Relaxed surfaces of BaAgC8 (P6mm)

Miller indices refer to the conventional cell with roughly a = 8.6 Å, c = 14.7 Å. A slab's termination, or an adsorbate's site, needn't be the most stable one. Unless it was free, the lattice is the bulk crystal's, which may come from another functional.

A (11-22) slab (18 Ag, 18 Ba and 144 C atoms), relaxed in r2SCAN+rVV10 with the first 72 atoms held:
180
Lattice="14.8062 0 0 0 16.8091 0 0 0 26.7866" pbc="T T F"
C 1.24 10.598 11.459
C 13.566 10.598 11.459
C 3.704 10.7 11.522
C 6.17 10.697 11.526
C 8.636 10.697 11.526
C 11.102 10.7 11.522
C 1.233 16.398 11.58
C 3.702 16.398 11.58
C 11.104 16.398 11.58
C 13.573 16.398 11.58
C 6.168 16.506 11.645
C 8.638 16.506 11.645
Ag 0 4.792 12.176
Ag 4.931 4.795 12.17
Ag 9.875 4.795 12.17
C 2.468 16.035 12.194
C 12.339 16.035 12.194
C 0 16.081 12.22
C 4.935 16.08 12.22
C 9.871 16.08 12.22
Ba 2.468 2.289 12.347
Ba 12.339 2.289 12.347
C 7.403 16.144 12.259
C 1.24 9.87 12.692
C 13.566 9.87 12.692
C 6.17 9.976 12.747
C 8.636 9.976 12.747
C 3.704 9.973 12.752
C 11.102 9.973 12.752
C 0 9.506 13.309
C 2.471 9.559 13.334
C 7.403 9.562 13.329
C 12.335 9.559 13.334
C 4.932 9.613 13.362
C 9.874 9.613 13.362
Ba 0 12.441 13.379
C 4.935 15.311 13.419
C 9.871 15.311 13.419
C 2.468 15.356 13.446
C 7.403 15.356 13.447
C 12.338 15.356 13.446
C 0 15.421 13.483
C 3.701 14.949 14.033
C 6.17 14.949 14.033
C 8.636 14.949 14.033
C 11.105 14.949 14.033
C 1.235 15.058 14.097
C 13.571 15.058 14.097
Ba 7.403 5.716 14.371
Ba 2.468 5.837 14.443
Ba 12.339 5.837 14.443
C 7.403 8.788 14.523
Ag 0 3.347 14.622
Ag 4.931 3.344 14.628
Ag 9.875 3.344 14.628
C 0 8.833 14.563
C 4.932 8.837 14.557
C 9.875 8.837 14.557
C 2.471 8.887 14.591
C 12.335 8.887 14.591
C 6.163 8.424 15.14
C 8.643 8.424 15.14
C 1.233 8.524 15.206
C 3.699 8.526 15.202
C 11.107 8.526 15.202
C 13.573 8.524 15.206
C 3.701 14.224 15.26
C 6.17 14.224 15.26
C 8.636 14.224 15.26
C 11.105 14.224 15.26
C 1.235 14.333 15.325
C 13.571 14.333 15.325
Ba 4.789 4.827 7.826
Ba 10.018 4.827 7.826
Ag 7.403 7.031 8.545
Ag 2.653 7.271 8.674
Ag 12.153 7.271 8.674
Ba 7.403 14.993 8.879
C 1.25 12.074 9.039
C 13.557 12.074 9.039
C 3.712 12.516 9.326
C 11.094 12.516 9.326
C 3.666 3.212 9.52
C 11.14 3.212 9.52
C 6.159 3.275 9.478
C 8.647 3.275 9.478
C 6.173 12.736 9.511
C 8.634 12.736 9.511
C 2.454 2.465 9.593
C 12.353 2.465 9.593
C 0 11.696 9.573
C 4.932 2.565 9.676
C 7.403 2.603 9.666
C 9.874 2.565 9.676
C 1.254 3.222 9.713
C 13.552 3.222 9.713
C 2.48 11.911 9.701
C 12.326 11.911 9.701
C 0 2.559 9.771
C 4.939 12.127 9.9
C 9.867 12.127 9.9
C 2.468 1.055 9.997
C 12.338 1.055 9.997
C 7.403 12.167 9.973
C 0 1.138 10.129
C 4.936 1.207 10.182
C 9.87 1.207 10.182
C 7.403 1.293 10.259
Ag 2.276 5.14 10.43
Ag 12.53 5.14 10.43
C 1.232 0.502 10.472
C 3.711 0.531 10.486
C 11.096 0.531 10.486
C 13.575 0.502 10.472
C 6.172 0.692 10.637
C 8.635 0.692 10.637
Ag 7.403 5.128 10.614
Ba 0 7.754 10.634
Ba 5.022 7.886 10.848
Ba 9.784 7.886 10.848
C 0 10.94 10.836
C 2.47 11.062 10.902
C 12.336 11.062 10.902
C 4.935 11.132 10.959
C 7.403 11.12 10.966
C 9.871 11.132 10.959
Ag 2.475 2.685 15.833
Ag 12.331 2.685 15.833
C 4.938 13.793 15.825
C 7.403 13.806 15.824
C 9.868 13.793 15.825
Ba 5.02 0.194 15.913
Ba 9.786 0.194 15.913
Ag 7.403 2.744 15.93
C 2.47 13.861 15.874
C 12.336 13.861 15.874
C 0 13.978 15.941
C 6.165 7.634 16.329
C 8.642 7.634 16.329
C 1.232 7.723 16.385
C 3.7 7.712 16.38
C 11.107 7.712 16.38
C 13.574 7.723 16.385
C 7.403 12.782 16.839
C 0 7.212 16.869
C 4.929 7.195 16.869
C 7.403 7.18 16.889
C 9.877 7.195 16.869
C 2.465 7.255 16.933
C 12.341 7.255 16.933
C 4.943 12.81 16.896
C 9.864 12.81 16.896
C 2.485 12.993 17.059
C 12.321 12.993 17.059
C 0 13.173 17.178
C 6.176 12.224 17.318
C 8.63 12.224 17.318
C 3.72 12.396 17.458
C 11.086 12.396 17.458
C 1.252 12.789 17.677
C 13.554 12.789 17.677
Ag 2.47 0.766 17.815
Ag 12.336 0.766 17.815
C 0 6.068 17.755
C 2.462 6.102 17.824
C 12.344 6.102 17.824
C 4.931 6.13 17.853
C 7.403 6.11 17.886
C 9.875 6.13 17.853
Ag 7.403 0.92 18.081
C 1.232 5.458 18.15
C 13.574 5.458 18.15
C 3.696 5.539 18.25
C 11.11 5.539 18.25
C 6.161 5.551 18.306
C 8.646 5.551 18.306
Ba 7.403 10.062 18.266
Ba 0 3.093 18.406
Ba 4.879 3.256 18.761
Ba 9.927 3.256 18.761

A (10-11) slab (12 Ag, 12 Ba and 96 C atoms), relaxed in r2SCAN+rVV10 with the first 49 atoms held:
120
Lattice="8.5484 0 0 4.2742 16.2566 0 0 0 28.8443" pbc="T T F"
C 3.56 9.004 12.103
C 4.989 9.004 12.103
C 7.834 9.001 12.108
C 9.263 9.001 12.108
C 4.987 14.521 12.155
C 12.11 14.521 12.155
C 7.835 14.632 12.215
C 9.262 14.632 12.215
Ag 1.42 3.084 13.235
Ag 7.128 3.084 13.235
C 2.847 8.388 13.173
C 5.701 8.388 13.173
C 7.125 8.442 13.201
C 9.972 8.442 13.201
C 5.7 13.958 13.254
C 7.123 14.005 13.278
C 9.973 14.005 13.278
C 11.397 13.958 13.254
Ba 4.274 4.786 14.106
C 3.558 7.775 14.242
C 4.99 7.775 14.242
C 7.839 7.878 14.303
C 9.257 7.878 14.303
C 3.561 13.396 14.353
C 4.987 13.396 14.353
C 7.836 13.397 14.352
C 9.261 13.397 14.352
Ba 8.548 0.119 14.491
C 2.842 7.21 15.346
C 5.706 7.21 15.346
Ag 2.847 1.958 15.436
Ag 5.701 1.958 15.436
C 7.128 7.263 15.373
C 9.969 7.263 15.373
C 7.123 12.835 15.451
C 9.974 12.835 15.451
C 5.699 12.881 15.475
C 11.398 12.881 15.475
Ba 8.548 3.788 16.367
C 3.558 6.646 16.45
C 4.99 6.646 16.45
C 7.839 6.755 16.499
C 9.257 6.755 16.499
Ba 4.274 9.492 16.513
C 7.836 12.272 16.55
C 9.261 12.272 16.55
C 3.561 12.386 16.606
C 4.987 12.386 16.606
Ba 8.548 15.252 16.688
Ba 8.548 13.479 8.429
Ba 4.274 2.444 8.523
C 2.807 0.24 9.028
C 5.741 0.24 9.028
Ag 7.159 5.358 9.002
Ag 9.937 5.358 9.002
C 1.461 0.252 9.056
C 7.087 0.252 9.056
C 5.743 11.17 9.168
C 7.061 11.242 9.167
C 10.036 11.242 9.167
C 11.353 11.17 9.168
Ba 4.274 7.208 9.803
Ba 8.548 2.402 9.949
C 4.987 15.758 10.019
C 12.11 15.758 10.019
C 3.567 10.395 10.07
C 4.981 10.395 10.07
C 7.832 10.44 10.077
C 9.265 10.44 10.077
C 7.83 15.837 10.062
C 9.267 15.837 10.062
Ag 2.867 4.325 11.127
Ag 5.682 4.325 11.127
C 2.844 9.678 11.067
C 5.705 9.678 11.067
C 7.132 9.676 11.056
C 9.965 9.676 11.056
C 5.698 15.157 11.099
C 7.125 15.212 11.132
C 9.972 15.212 11.132
C 11.399 15.157 11.099
Ba 8.548 5.979 12.029
Ag 1.398 0.781 17.558
Ag 7.15 0.781 17.558
C 2.846 6.15 17.58
C 5.702 6.15 17.58
C 7.122 6.196 17.6
C 9.975 6.196 17.6
C 5.707 11.833 17.71
C 7.122 11.758 17.673
C 9.974 11.758 17.673
C 11.39 11.833 17.71
Ba 4.274 2.567 18.556
C 3.557 5.616 18.706
C 4.991 5.616 18.706
C 7.835 5.561 18.656
C 9.262 5.561 18.656
C 7.838 11.166 18.755
C 9.259 11.166 18.755
C 3.56 11.281 18.82
C 4.989 11.281 18.82
C 1.399 4.783 19.632
C 7.149 4.783 19.632
Ag 7.174 15.951 19.606
Ag 9.923 15.951 19.606
C 2.804 4.966 19.746
C 5.745 4.966 19.746
C 7.113 10.585 19.843
C 9.983 10.585 19.843
C 2.835 10.63 19.869
C 5.713 10.63 19.869
C 7.858 3.773 20.329
C 9.239 3.773 20.329
C 3.647 4.407 20.724
C 4.901 4.407 20.724
C 7.924 10.002 20.818
C 9.172 10.002 20.818
Ba 8.548 1.304 20.856
C 3.649 10.065 20.857
C 4.899 10.065 20.857

A (11-21) slab (18 Ag, 18 Ba and 144 C atoms), relaxed in r2SCAN+rVV10 with the first 69 atoms held:
180
Lattice="14.8062 0 0 7.4031 15.091 0 0 0 28.0788" pbc="T T F"
Ag 2.472 4.937 11.999
Ag 7.403 4.935 12.006
Ag 12.335 4.937 11.999
C 4.932 9.841 11.967
C 7.403 9.783 11.955
C 9.875 9.841 11.967
C 14.806 9.843 11.96
C 12.335 9.9 11.98
C 17.277 9.9 11.98
C 11.104 14.835 12.697
C 13.573 14.835 12.697
C 16.039 14.835 12.697
C 18.508 14.835 12.697
C 8.638 14.956 12.733
C 20.974 14.956 12.733
Ba 4.935 2.55 12.782
Ba 9.871 2.55 12.782
C 7.403 9.437 13.335
C 12.335 9.438 13.329
C 14.806 9.383 13.307
C 17.278 9.438 13.329
C 4.932 9.496 13.349
C 9.874 9.496 13.349
C 12.339 14.633 13.38
C 17.274 14.633 13.38
C 9.871 14.683 13.394
C 14.806 14.683 13.394
C 19.741 14.683 13.394
C 7.403 14.754 13.417
Ba 14.806 6.367 13.909
Ba 4.935 6.502 13.949
Ba 9.871 6.502 13.949
C 13.566 9.181 13.994
C 16.046 9.181 13.994
C 6.17 9.293 14.034
C 8.636 9.293 14.034
C 11.102 9.295 14.029
C 18.51 9.295 14.029
Ag 2.472 4.128 14.736
Ag 7.403 4.13 14.73
Ag 12.335 4.128 14.736
C 9.871 14.23 14.745
C 19.742 14.23 14.745
C 7.403 14.279 14.761
C 12.338 14.279 14.76
C 17.274 14.279 14.76
C 14.806 14.351 14.78
C 13.566 8.775 15.367
C 16.046 8.775 15.367
C 6.17 8.892 15.394
C 8.636 8.892 15.394
C 11.102 8.89 15.4
C 18.51 8.89 15.4
Ba 14.806 11.436 15.406
C 8.636 14.028 15.429
C 11.105 14.028 15.429
C 18.507 14.028 15.429
C 20.976 14.028 15.429
C 13.571 14.149 15.464
C 16.041 14.149 15.464
Ag 4.931 3.726 16.098
Ag 9.875 3.726 16.098
Ag 14.806 3.724 16.105
C 7.403 8.632 16.059
C 12.335 8.63 16.066
C 14.806 8.572 16.054
C 17.278 8.63 16.066
C 4.932 8.689 16.08
C 9.874 8.689 16.08
Ba 11.155 9.142 7.267
Ba 18.457 9.142 7.267
Ba 2.295 4.347 8.338
Ba 12.511 4.347 8.338
Ag 14.806 7.757 8.576
C 1.246 2.039 9.062
C 13.56 2.039 9.062
C 7.403 10.349 9.117
C 9.879 10.437 9.149
C 19.733 10.437 9.149
Ba 7.403 12.857 9.115
C 14.806 9.855 9.151
C 12.342 10.231 9.162
C 17.271 10.231 9.162
C 3.698 2.347 9.392
C 11.108 2.347 9.392
C 14.806 1.564 9.574
C 2.468 1.661 9.691
C 12.338 1.661 9.691
Ba 7.403 7.619 9.692
C 6.14 2.62 9.761
C 8.666 2.62 9.761
Ag 5.587 4.672 9.843
Ag 9.219 4.672 9.843
C 13.571 10.083 9.843
C 16.042 10.083 9.843
C 6.156 10.273 9.838
C 8.651 10.273 9.838
C 4.925 1.851 9.891
C 9.881 1.851 9.891
C 11.118 10.301 9.878
C 18.495 10.301 9.878
C 7.403 2.032 10.055
Ag 3.918 6.679 10.359
Ag 10.888 6.679 10.359
Ag 14.806 5.82 10.547
C 2.469 0.736 10.807
C 4.94 0.689 10.773
C 9.866 0.689 10.773
C 12.337 0.736 10.807
C 14.806 0.763 10.793
C 7.403 0.82 10.87
C 6.162 9.972 11.269
C 8.645 9.972 11.269
C 11.108 10.04 11.295
C 13.572 10.019 11.282
C 16.04 10.019 11.282
C 18.505 10.04 11.295
C 3.698 0.303 11.375
C 6.173 0.321 11.387
C 8.633 0.321 11.387
C 11.108 0.303 11.375
C 1.231 0.416 11.421
C 13.575 0.416 11.421
C 8.634 13.457 16.735
C 20.978 13.457 16.735
C 11.099 13.514 16.768
C 18.513 13.514 16.768
C 13.564 13.68 16.831
C 16.048 13.68 16.831
Ba 2.398 1.393 17.136
Ba 12.408 1.393 17.136
C 12.343 7.925 17.311
C 14.806 7.862 17.292
C 17.27 7.925 17.311
C 4.933 7.991 17.327
C 7.403 7.978 17.332
C 9.873 7.991 17.327
C 7.403 13.106 17.345
C 9.865 13.145 17.377
C 19.747 13.145 17.377
C 12.333 13.294 17.45
C 17.279 13.294 17.45
C 14.806 13.465 17.503
C 13.575 7.428 17.838
C 16.038 7.428 17.838
C 3.702 7.547 17.879
C 11.104 7.547 17.879
C 6.163 7.581 17.915
C 8.643 7.581 17.915
C 7.403 12.237 18.498
C 9.868 12.341 18.589
C 19.745 12.341 18.589
Ba 7.403 3.758 18.729
Ag 4.132 3.921 18.673
Ag 10.674 3.921 18.673
Ag 14.806 3.465 18.782
C 13.568 6.358 18.809
C 16.044 6.358 18.809
C 12.325 12.662 18.776
C 17.287 12.662 18.776
C 3.714 6.495 18.859
C 11.092 6.495 18.859
C 14.806 12.916 18.865
C 6.173 6.605 19.004
C 8.633 6.605 19.004
C 6.168 11.772 19.065
C 8.638 11.772 19.065
C 12.308 5.863 19.23
C 17.304 5.863 19.23
C 11.097 12.105 19.245
C 18.516 12.105 19.245
C 14.806 5.76 19.27
C 4.945 5.946 19.325
C 9.861 5.946 19.325
C 13.557 12.625 19.461
C 16.055 12.625 19.461
C 7.403 6.157 19.568
Ba 7.403 9.589 20.053
Ba 12.716 4.321 21.127
Ba 16.896 4.321 21.127

A (10-12) slab (24 Ag, 24 Ba and 192 C atoms), relaxed in r2SCAN+rVV10 with the first 90 atoms held:
240
Lattice="17.0967 0 0 0 20.7049 0 0 0 26.1498" pbc="T T F"
Ba 0 20.15 11.35
Ba 8.548 20.15 11.35
C 2.842 3.014 11.471
C 5.706 3.014 11.471
C 11.391 3.014 11.471
C 14.255 3.014 11.471
C 1.42 3.055 11.513
C 7.128 3.055 11.513
C 9.969 3.055 11.513
C 15.676 3.055 11.513
C 2.849 10.077 11.636
C 5.7 10.077 11.636
C 11.397 10.077 11.636
C 14.248 10.077 11.636
Ag 1.427 16.953 11.604
Ag 7.121 16.953 11.604
Ag 9.975 16.953 11.604
Ag 15.67 16.953 11.604
C 1.425 10.113 11.674
C 7.123 10.113 11.674
C 9.973 10.113 11.674
C 15.672 10.113 11.674
C 3.558 2.127 12.338
C 4.99 2.127 12.338
C 12.107 2.127 12.338
C 13.539 2.127 12.338
C 0.709 2.216 12.419
C 7.839 2.216 12.419
C 9.257 2.216 12.419
C 16.388 2.216 12.419
C 0.713 9.195 12.498
C 3.561 9.194 12.499
C 4.987 9.194 12.499
C 7.836 9.195 12.498
C 9.261 9.195 12.498
C 12.11 9.194 12.499
C 13.535 9.194 12.499
C 16.384 9.195 12.498
Ba 4.274 18.385 13.075
Ba 12.823 18.385 13.075
C 2.847 1.288 13.241
C 5.701 1.288 13.241
C 11.396 1.288 13.241
C 14.249 1.288 13.241
C 1.424 1.331 13.284
C 7.125 1.331 13.284
C 9.972 1.331 13.284
C 15.673 1.331 13.284
Ba 4.274 4.806 13.304
Ba 12.823 4.806 13.304
Ag 2.854 15.185 13.332
Ag 5.694 15.185 13.332
Ag 11.402 15.185 13.332
Ag 14.243 15.185 13.332
C 1.425 8.312 13.361
C 2.849 8.349 13.398
C 5.699 8.349 13.398
C 7.123 8.312 13.361
C 9.974 8.312 13.361
C 11.398 8.349 13.398
C 14.247 8.349 13.398
C 15.671 8.312 13.361
Ba 4.274 11.975 13.578
Ba 12.823 11.975 13.578
C 3.56 0.449 14.146
C 4.989 0.449 14.146
C 12.108 0.449 14.146
C 13.537 0.449 14.146
C 0.714 0.453 14.142
C 7.834 0.453 14.142
C 9.263 0.453 14.142
C 16.382 0.453 14.142
C 0.713 7.43 14.224
C 7.836 7.43 14.224
C 9.261 7.43 14.224
C 16.384 7.43 14.224
C 3.561 7.519 14.313
C 4.987 7.519 14.313
C 12.109 7.519 14.313
C 13.536 7.519 14.313
Ba 0 16.522 14.699
Ba 8.548 16.522 14.699
C 1.427 20.234 14.961
C 7.121 20.234 14.961
C 9.975 20.234 14.961
C 15.67 20.234 14.961
C 2.851 20.276 15.005
C 5.698 20.276 15.005
C 11.399 20.276 15.005
C 14.246 20.276 15.005
Ba 0 2.958 8.279
Ag 7.208 20.066 8.289
Ag 9.889 20.066 8.289
Ba 0 9.473 8.376
Ba 8.548 9.502 8.396
Ba 0 16.326 8.428
Ba 8.548 16.383 8.444
Ag 1.395 20.595 8.414
Ag 15.702 20.595 8.414
C 2.812 13.894 8.565
C 5.735 13.907 8.586
C 11.362 13.907 8.586
C 14.285 13.894 8.565
C 1.475 13.96 8.605
C 7.069 13.986 8.64
C 10.028 13.986 8.64
C 15.622 13.96 8.605
C 1.493 7.222 8.854
C 2.824 7.174 8.903
C 14.272 7.174 8.903
C 15.603 7.222 8.854
C 5.735 7.193 8.976
C 11.362 7.193 8.976
C 7.052 7.273 8.981
C 10.044 7.273 8.981
C 3.561 12.839 9.171
C 4.987 12.846 9.179
C 12.11 12.846 9.179
C 13.536 12.839 9.171
C 0.716 12.935 9.259
C 16.381 12.935 9.259
C 7.832 12.96 9.288
C 9.264 12.96 9.288
C 3.567 6.1 9.435
C 13.53 6.1 9.435
C 0.725 6.156 9.433
C 16.372 6.156 9.433
Ba 4.382 1.08 9.528
Ba 12.714 1.08 9.528
C 4.981 6.11 9.463
C 12.116 6.11 9.463
C 7.829 6.193 9.526
C 9.268 6.193 9.526
C 2.845 5.028 10.021
C 5.71 5.043 10.05
C 11.387 5.043 10.05
C 14.252 5.028 10.021
C 2.85 11.91 9.982
C 5.699 11.92 9.993
C 11.398 11.92 9.993
C 14.247 11.91 9.982
C 1.421 11.955 10.022
C 7.128 11.972 10.041
C 9.969 11.972 10.041
C 15.676 11.955 10.022
Ag 5.658 18.732 10.043
Ag 11.439 18.732 10.043
Ag 2.83 18.797 9.985
Ag 14.266 18.797 9.985
C 1.419 5.081 10.068
C 7.133 5.088 10.096
C 9.964 5.088 10.096
C 15.678 5.081 10.068
Ba 4.252 15.65 10.069
Ba 12.845 15.65 10.069
C 3.561 3.952 10.651
C 4.991 3.956 10.658
C 12.105 3.956 10.658
C 13.536 3.952 10.651
C 7.845 4.042 10.769
C 9.252 4.042 10.769
C 0.707 4.07 10.802
C 16.39 4.07 10.802
C 3.563 10.962 10.775
C 4.985 10.965 10.778
C 12.111 10.965 10.778
C 13.533 10.962 10.775
C 0.71 11.041 10.858
C 16.387 11.041 10.858
C 7.837 11.052 10.872
C 9.259 11.052 10.872
Ag 7.152 13.299 14.825
Ag 9.945 13.299 14.825
C 1.427 6.558 15.095
C 7.122 6.564 15.102
C 9.975 6.564 15.102
C 15.67 6.558 15.095
Ag 1.427 13.519 15.146
Ag 15.67 13.519 15.146
C 2.842 6.626 15.167
C 5.706 6.629 15.171
C 11.391 6.629 15.171
C 14.255 6.626 15.167
Ba 0 10.45 15.17
Ba 8.548 10.234 15.338
C 0.718 19.34 15.826
C 3.555 19.349 15.831
C 13.541 19.349 15.831
C 16.379 19.34 15.826
C 4.985 19.363 15.836
C 7.833 19.363 15.84
C 9.264 19.363 15.84
C 12.112 19.363 15.836
C 0.71 5.599 15.87
C 7.838 5.608 15.883
C 9.259 5.608 15.883
C 16.387 5.599 15.87
C 3.559 5.708 16.005
C 4.989 5.711 16.008
C 12.108 5.711 16.008
C 13.538 5.708 16.005
Ag 5.644 11.481 16.431
Ag 11.453 11.481 16.431
C 2.854 18.33 16.543
C 14.243 18.33 16.543
C 1.435 4.636 16.64
C 15.661 4.636 16.64
Ag 2.892 11.626 16.56
Ag 14.205 11.626 16.56
C 1.423 18.388 16.622
C 5.686 18.373 16.574
C 11.411 18.373 16.574
C 15.674 18.388 16.622
C 7.113 4.648 16.654
C 9.983 4.648 16.654
C 2.835 4.682 16.696
C 5.713 4.689 16.705
C 11.384 4.689 16.705
C 14.262 4.682 16.696
Ba 4.496 14.719 16.655
Ba 12.601 14.719 16.655
C 7.098 18.438 16.65
C 9.998 18.438 16.65
C 3.607 17.228 17.028
C 13.489 17.228 17.028
C 4.96 17.268 17.069
C 12.137 17.268 17.069
C 0.625 3.698 17.286
C 7.923 3.713 17.306
C 9.174 3.713 17.306
C 16.471 3.698 17.286
C 0.684 17.389 17.317
C 16.413 17.389 17.317
C 3.648 3.763 17.372
C 4.901 3.767 17.377
C 12.196 3.767 17.377
C 13.448 3.763 17.372
C 7.913 17.535 17.365
C 9.184 17.535 17.365
Ba 0 15.06 18.276

A (11-20) slab (18 Ag, 18 Ba and 144 C atoms), relaxed in r2SCAN+rVV10 with the first 66 atoms held:
180
Lattice="14.8062 0 0 0 14.4731 0 0 0 28.6226" pbc="T T F"
Ba 4.935 5.183 12.174
Ba 9.871 5.183 12.174
Ba 0 9.163 12.174
Ba 4.935 9.304 12.174
Ba 9.871 9.304 12.174
Ba 0 14.449 12.174
C 3.701 2.468 12.887
C 6.17 2.468 12.887
C 8.636 2.468 12.887
C 11.105 2.468 12.887
C 1.235 2.594 12.887
C 13.571 2.594 12.887
C 1.24 11.886 12.89
C 13.566 11.886 12.89
C 3.704 12.005 12.889
C 6.17 12.005 12.883
C 8.636 12.005 12.883
C 11.102 12.005 12.889
C 2.468 2.52 13.599
C 4.935 2.468 13.6
C 7.403 2.52 13.599
C 9.871 2.468 13.6
C 12.338 2.52 13.599
C 0 2.594 13.6
Ag 2.472 7.251 13.601
Ag 7.403 7.251 13.594
Ag 12.335 7.251 13.601
C 0 11.886 13.606
C 2.471 11.945 13.601
C 7.403 11.945 13.595
C 12.335 11.945 13.601
C 4.932 12.005 13.598
C 9.874 12.005 13.598
C 0 2.52 15.024
C 2.468 2.468 15.023
C 4.935 2.52 15.023
C 9.871 2.52 15.023
C 12.339 2.468 15.023
C 7.403 2.594 15.022
Ag 0 7.251 15.028
Ag 4.931 7.251 15.021
Ag 9.875 7.251 15.021
C 0 11.945 15.028
C 4.932 11.945 15.021
C 7.403 11.886 15.016
C 9.875 11.945 15.021
C 2.471 12.005 15.025
C 12.335 12.005 15.025
C 1.233 2.468 15.736
C 3.702 2.468 15.736
C 11.104 2.468 15.736
C 13.573 2.468 15.736
C 6.168 2.594 15.735
C 8.638 2.594 15.735
C 6.163 11.886 15.732
C 8.643 11.886 15.732
C 1.233 12.005 15.739
C 3.699 12.005 15.734
C 11.107 12.005 15.734
C 13.573 12.005 15.739
Ba 2.468 5.183 16.448
Ba 12.339 5.183 16.448
Ba 7.403 9.163 16.448
Ba 2.468 9.304 16.448
Ba 12.339 9.304 16.448
Ba 7.403 14.449 16.448
Ba 7.402 8.557 7.724
Ba 2.499 8.412 7.798
Ba 12.308 8.41 7.799
C 1.242 10.48 8.905
C 3.711 10.537 8.893
C 11.095 10.533 8.895
C 13.564 10.477 8.906
C 6.174 10.589 8.894
C 8.632 10.587 8.895
C 3.746 4.626 9.334
C 6.161 4.552 9.335
C 8.646 4.552 9.335
C 11.059 4.625 9.334
Ag 4.999 6.533 9.298
Ag 9.808 6.532 9.296
C 1.244 4.791 9.403
C 13.561 4.792 9.405
C 0 10.902 9.462
C 2.475 10.924 9.493
C 12.331 10.92 9.494
C 4.938 10.998 9.465
C 7.403 11.002 9.495
C 9.869 10.995 9.467
Ag 0.003 6.701 9.593
C 4.936 3.912 9.69
C 9.87 3.911 9.689
C 7.403 4.01 9.746
C 0 4.206 9.805
C 2.476 4.179 9.789
C 12.33 4.178 9.789
Ag 7.404 7.17 10.713
C 4.926 2.916 10.77
C 9.88 2.915 10.771
C 7.403 3.018 10.829
Ag 2.516 7.071 10.766
Ag 12.293 7.066 10.768
C 0 11.596 10.753
C 2.476 11.572 10.791
C 7.403 11.641 10.794
C 12.33 11.57 10.792
C 4.934 11.702 10.75
C 9.872 11.701 10.75
C 2.466 3.181 10.856
C 12.34 3.18 10.856
C 0 3.252 10.879
C 3.689 2.729 11.461
C 6.169 2.677 11.459
C 8.637 2.677 11.459
C 11.116 2.728 11.46
C 1.234 2.92 11.501
C 13.573 2.919 11.501
C 1.239 11.756 11.459
C 3.703 11.846 11.457
C 11.103 11.846 11.457
C 13.567 11.755 11.46
C 6.169 11.874 11.458
C 8.637 11.874 11.457
C 1.234 2.431 17.164
C 13.575 2.435 17.161
C 3.7 2.493 17.166
C 11.103 2.496 17.176
C 6.166 2.661 17.157
C 8.638 2.661 17.17
C 6.164 11.858 17.178
C 8.647 11.857 17.165
C 3.699 11.992 17.177
C 11.112 11.996 17.165
C 1.231 12.054 17.162
C 13.574 12.058 17.165
Ag 4.923 7.083 17.821
Ag 0.002 7.207 17.828
Ag 9.909 7.252 17.848
C 0.002 2.411 17.862
C 12.342 2.435 17.878
C 2.468 2.465 17.892
C 9.87 2.629 17.893
C 4.929 2.658 17.853
C 7.399 2.758 17.865
C 7.408 11.782 17.88
C 9.883 11.848 17.858
C 4.933 11.878 17.897
C 12.34 12.038 17.893
C -0.001 12.088 17.865
C 2.466 12.064 17.879
Ag 7.431 6.37 18.531
Ag 2.463 7.206 19.047
Ag 12.368 7.331 19.067
C 0.009 2.2 19.29
C 12.342 2.319 19.331
C 2.458 2.561 19.347
C 4.909 2.986 19.253
C 7.394 3.081 19.283
C 7.412 11.45 19.303
C 9.902 11.55 19.267
C 12.351 11.977 19.349
C 2.465 12.211 19.331
C 14.799 12.33 19.288
C 9.871 2.771 19.356
C 4.936 11.758 19.365
C 6.134 3.351 19.92
C 8.675 11.186 19.937
C 13.583 2.003 20.002
C 1.239 2.188 20.032
C 11.112 2.495 19.992
C 3.663 3.015 19.985
C 8.639 3.162 19.958
C 6.166 11.367 19.985
C 11.143 11.541 19.999
C 3.697 12.04 19.992
C 13.568 12.359 20.028
C 1.227 12.542 19.994
Ba 4.725 5.174 21.104
Ba 10.13 9.391 21.133
Ba 0 0.029 21.52
